Relaxed structures: InAs0.625P0.375/In0.75Al0.25P on InAs0.25P0.75(001)

Each layer is strained to the substrate's lattice, and an alloy is one quasirandom cell.

Bulk In0.75Al0.25P, strained in its (001) plane (4 Al, 12 In and 16 P atoms), relaxed in r2SCAN+rVV10:
32
Lattice="8.3934 0 0 0 8.3934 0 0 0 11.1858" pbc="T T T"
In 4.213 0.02 0.673
In 8.375 0.021 0.66
Al 4.215 4.18 0.68
In 8.377 4.178 0.664
P 2.211 4.184 2.006
P 6.184 4.197 2.036
P 2.106 0.007 2.092
P 6.287 8.392 2.123
In 2.157 2.116 3.517
In 6.237 2.118 3.525
In 2.16 6.274 3.524
In 6.241 6.274 3.531
P 0.002 2.107 4.868
P 8.388 6.287 4.899
P 4.195 2.097 5.074
P 4.212 6.295 5.103
Al 4.211 0.018 6.334
In 8.372 0.018 6.323
Al 4.212 4.178 6.324
In 8.372 4.18 6.317
P 2.208 0.001 7.63
P 2.2 4.195 7.597
P 6.177 0.103 7.717
P 6.189 4.094 7.685
In 2.151 2.116 9.063
Al 6.24 2.118 9.061
In 2.156 6.277 9.06
In 6.241 6.278 9.058
P 8.29 2.101 10.339
P 0.001 6.295 10.425
P 4.301 2.203 10.488
P 4.199 6.192 10.578

A superlattice of the two layers (5 Al, 17 As, 43 In and 31 P atoms), relaxed in r2SCAN:
96
Lattice="8.3934 0 0 0 8.3934 0 0 0 35.0658" pbc="T T T"
In 0.007 4.212 0.782
In 4.191 4.2 0.771
In 0.006 8.374 0.755
In 4.191 8.389 0.78
As 2.104 4.207 2.326
As 6.29 4.209 2.313
As 2.094 8.38 2.334
As 6.3 8.378 2.321
In 6.297 2.105 3.849
In 2.097 2.104 3.86
In 2.135 6.285 3.899
In 6.259 6.285 3.892
As 4.2 2.118 5.404
As 8.391 2.122 5.41
P 4.199 6.272 5.389
As 8.392 6.271 5.407
In 4.198 4.246 6.944
In 4.198 8.341 6.859
In -0.001 8.392 6.915
In -0.001 4.199 7.001
P 2.115 4.213 8.432
P 6.279 4.213 8.434
As 2.117 8.377 8.429
As 6.277 8.377 8.431
In 2.143 2.138 9.908
In 6.251 2.138 9.909
In 2.099 6.255 9.956
In 6.295 6.255 9.957
As 0 2.097 11.418
P 4.197 2.108 11.405
P 0 6.289 11.412
P 4.197 6.282 11.404
In 4.198 8.391 12.845
In -0.001 4.243 12.912
In 4.198 4.195 12.862
In -0.001 8.34 12.93
As 2.115 4.21 14.425
As 6.279 4.209 14.429
As 2.135 8.371 14.449
As 6.259 8.372 14.453
In 2.121 2.109 15.961
In 6.273 2.109 15.969
In 2.173 6.273 16.015
In 6.221 6.274 16.018
As 0.004 2.093 17.484
As 0.002 6.299 17.469
As 4.193 2.207 17.555
P 4.195 6.187 17.566
In 4.192 8.355 18.933
In 0.005 4.205 19.014
Al 4.193 4.246 18.957
In 0.006 8.385 19.025
P 2.23 4.221 20.333
P 6.165 4.212 20.314
P 2.134 8.375 20.424
P 6.261 8.385 20.403
In 2.175 2.121 21.801
In 6.219 2.121 21.792
In 6.231 6.278 21.825
In 2.169 6.277 21.87
P 8.39 2.111 23.124
P 8.376 6.289 23.194
P 4.2 2.101 23.363
P 4.225 6.296 23.416
Al 4.215 0.025 24.617
In 8.366 0.03 24.594
Al 4.216 4.176 24.609
In 8.366 4.173 24.591
P 2.208 0.004 25.895
P 2.199 4.195 25.863
P 6.175 0.108 25.989
P 6.187 4.092 25.959
In 2.158 2.117 27.323
Al 6.236 2.119 27.321
In 2.163 6.279 27.32
In 6.234 6.28 27.318
P 8.289 2.102 28.569
P 0 6.297 28.663
P 4.305 2.202 28.75
P 4.2 6.195 28.849
In 4.218 0.027 30.13
In 8.37 0.027 30.065
Al 4.219 4.174 30.125
In 8.372 4.174 30.067
P 2.189 4.169 31.412
P 2.08 0.022 31.504
P 6.204 4.19 31.462
P 6.313 0.005 31.557
In 2.105 2.119 32.944
In 2.114 6.27 32.891
In 6.282 6.27 32.945
In 6.29 2.121 32.963
P 0.006 2.115 34.399
P 4.191 2.097 34.405
P 0.015 6.275 34.355
P 4.183 6.295 34.386
